Relaxed crystal structures

Al4(PO4)3(OH)3 (C2/c), relaxed in r2SCAN:
{"group": "C2/c", "cell": {"a": 18.994, "b": 7.172, "c": 7.157, "beta": 101.8}, "sites": [["Al", "8f", 0.076, 0.2291, 0.1588], ["Al", "8f", 0.1676, 0.4944, 0.8475], ["H", "4e", 0, 0.0032, 0.25], ["H", "8f", 0.2016, 0.2929, 0.108], ["P", "4e", 0, 0.6171, 0.25], ["P", "8f", 0.1686, 0.1334, 0.5883], ["O", "4e", 0, 0.1379, 0.25], ["O", "8f", 0.0212, 0.2624, 0.9238], ["O", "8f", 0.0645, 0.4882, 0.2385], ["O", "8f", 0.1116, 0.0084, 0.1048], ["O", "8f", 0.1416, 0.2556, 0.4064], ["O", "8f", 0.1612, 0.3793, 0.0921], ["O", "8f", 0.1824, 0.2658, 0.7582], ["O", "8f", 0.2378, 0.0372, 0.568]]}

Al3BP4O16 (I-4), relaxed in r2SCAN:
{"group": "I-4", "cell": {"a": 6.775, "c": 14.36}, "sites": [["B", "2a", 0, 0, 0], ["Al", "2b", 0, 0, 0.5], ["Al", "2c", 0, 0.5, 0.25], ["Al", "2d", 0, 0.5, 0.75], ["P", "8g", 0.2255, 0.239, 0.118], ["O", "8g", 0.169, 0.061, 0.0571], ["O", "8g", 0.2917, 0.4164, 0.0601], ["O", "8g", 0.0498, 0.2975, 0.1788], ["O", "8g", 0.3992, 0.179, 0.179]]}

Al3B2P5O20 (C2), relaxed in r2SCAN:
{"group": "I2", "cell": {"a": 10.509, "b": 7.035, "c": 10.554, "beta": 90.12}, "sites": [["Al", "2a", 0, 0, 0], ["Al", "4c", 0.1981, -0.0126, 0.4024], ["B", "4c", 0.3956, -0.0208, 0.801], ["P", "2b", 0.5, 0.194, 0], ["P", "4c", 0.0895, 0.2618, 0.2107], ["P", "4c", 0.6981, 0.2347, 0.3789], ["O", "4c", 0.6191, 0.3155, -0.0104], ["O", "4c", 0.508, 0.0715, 0.1198], ["O", "4c", 0.2054, 0.3928, 0.2164], ["O", "4c", 0.9638, 0.3749, 0.2018], ["O", "4c", 0.0877, 0.1366, 0.3289], ["O", "4c", 0.1002, 0.1429, 0.0901], ["O", "4c", 0.8224, 0.3488, 0.3801], ["O", "4c", 0.5827, 0.3654, 0.3885], ["O", "4c", 0.7007, 0.1068, 0.495], ["O", "4c", 0.6917, 0.1182, 0.256]]}

Al3B2P5O20 (I-4), relaxed in r2SCAN:
{"group": "I-4", "cell": {"a": 4.597, "c": 36.126}, "sites": [["P", "2a", 0, 0, 0], ["B", "4f", 0, 0.5, 0.0444], ["P", "4e", 0.5, 0.5, 0.089], ["Al", "4f", 0.5, 0, 0.1433], ["P", "4e", 0, 0, 0.1967], ["Al", "2c", 0, 0.5, 0.25], ["O", "8g", 0.1174, 0.2575, 0.0226], ["O", "8g", 0.7542, 0.3782, 0.0659], ["O", "8g", 0.6292, 0.7372, 0.1133], ["O", "8g", 0.2313, 0.8595, 0.1721], ["O", "8g", 0.1412, 0.2313, 0.2212]]}

Al3B2P5O20 (C2), relaxed in r2SCAN:
{"group": "I2", "cell": {"a": 23.445, "b": 7.09, "c": 4.638, "beta": 89.79}, "sites": [["Al", "2a", 0, 0, 0], ["Al", "4c", 0.107, 0.4976, 0.5081], ["B", "4c", 0.2041, -0.0093, 0.0032], ["P", "2b", 0.5, 0.7645, 0], ["P", "4c", 0.108, 0.7677, -0.0048], ["P", "4c", 0.2078, 0.2212, 0.4912], ["O", "4c", 0.0462, 0.3857, 0.64], ["O", "4c", 0.0281, 0.1414, 0.27], ["O", "4c", 0.1525, 0.904, 0.1217], ["O", "4c", 0.058, 0.8743, 0.8608], ["O", "4c", 0.0839, 0.6478, 0.2389], ["O", "4c", 0.1367, 0.6412, 0.7719], ["O", "4c", 0.2558, 0.3488, 0.6002], ["O", "4c", 0.1573, 0.337, 0.3848], ["O", "4c", 0.1874, 0.1054, 0.751], ["O", "4c", 0.2305, 0.1018, 0.2375]]}

Al3B2P5O20 (P1), relaxed in r2SCAN:
{"group": "P1", "cell": {"a": 8.247, "b": 6.659, "c": 8.432, "alpha": 66.65, "beta": 78.9, "gamma": 66.14}, "sites": [["Al", "1a", 0, 0, 0], ["Al", "1a", 0.2179, 0.1953, 0.3997], ["Al", "1a", 0.8014, 0.8024, 0.6039], ["B", "1a", 0.4176, 0.3963, 0.8046], ["B", "1a", 0.6067, 0.603, 0.1962], ["P", "1a", 0.3304, 0.034, 0.084], ["P", "1a", 0.5218, 0.2845, 0.4965], ["P", "1a", 0.6868, 0.4634, 0.9143], ["P", "1a", 0.8821, 0.6488, 0.3001], ["P", "1a", 0.1201, 0.8122, 0.7102], ["O", "1a", 0.33, 0.2754, 0.9595], ["O", "1a", 0.2218, 0.9492, 0.0154], ["O", "1a", 0.2432, 0.0592, 0.2547], ["O", "1a", 0.5222, 0.8579, 0.1094], ["O", "1a", 0.5159, 0.527, 0.3655], ["O", "1a", 0.4226, 0.1859, 0.4299], ["O", "1a", 0.4285, 0.3084, 0.6672], ["O", "1a", 0.7133, 0.1103, 0.5243], ["O", "1a", 0.677, 0.7083, 0.7913], ["O", "1a", 0.5952, 0.3562, 0.8447], ["O", "1a", 0.5993, 0.4754, 0.0908], ["O", "1a", 0.8821, 0.3016, 0.928], ["O", "1a", 0.8793, 0.8939, 0.1849], ["O", "1a", 0.7926, 0.5516, 0.2185], ["O", "1a", 0.7872, 0.6645, 0.4715], ["O", "1a", 0.0754, 0.4847, 0.3233], ["O", "1a", 0.1246, 0.0516, 0.5904], ["O", "1a", 0.0285, 0.7191, 0.6289], ["O", "1a", 0.0113, 0.8425, 0.8731], ["O", "1a", 0.3136, 0.6476, 0.7487]]}

Al3B2P5O20 (P21), relaxed in r2SCAN:
{"group": "P2_1", "cell": {"a": 10.802, "b": 6.733, "c": 10.715, "beta": 90.21}, "sites": [["Al", "2a", 0.7185, 0, 0.7512], ["Al", "2a", 0.9115, 0.0094, 0.154], ["Al", "2a", 0.5293, -0.0189, 0.3356], ["B", "2a", 0.1224, -0.0177, 0.5296], ["B", "2a", 0.3352, -0.0126, 0.9316], ["P", "2a", 0.2618, 0.1901, 0.7203], ["P", "2a", 0.8378, 0.2962, 0.929], ["P", "2a", 0.6662, 0.2503, 0.5171], ["P", "2a", 0.4709, 0.2181, 0.0974], ["P", "2a", 0.0529, 0.2614, 0.3472], ["O", "2a", 0.3026, 0.0132, 0.8003], ["O", "2a", 0.2075, 0.3546, 0.8003], ["O", "2a", 0.3745, 0.2732, 0.6519], ["O", "2a", 0.1628, 0.1182, 0.6292], ["O", "2a", 0.8617, 0.1271, 0.02], ["O", "2a", 0.778, 0.476, 0.9938], ["O", "2a", 0.959, 0.3666, 0.8738], ["O", "2a", 0.7528, 0.2226, 0.8253], ["O", "2a", 0.6678, 0.0678, 0.6025], ["O", "2a", 0.6035, 0.4263, 0.5801], ["O", "2a", 0.7992, 0.3075, 0.4835], ["O", "2a", 0.5977, 0.1935, 0.3976], ["O", "2a", 0.4902, 0.0374, 0.1811], ["O", "2a", 0.395, 0.3753, 0.1649], ["O", "2a", 0.597, 0.3008, 0.0578], ["O", "2a", 0.4082, 0.157, 0.9745], ["O", "2a", 0.1213, 0.0903, 0.412], ["O", "2a", 1.0039, 0.4129, 0.4426], ["O", "2a", 0.1471, 0.3599, 0.2616], ["O", "2a", 0.9457, 0.1833, 0.2689]]}
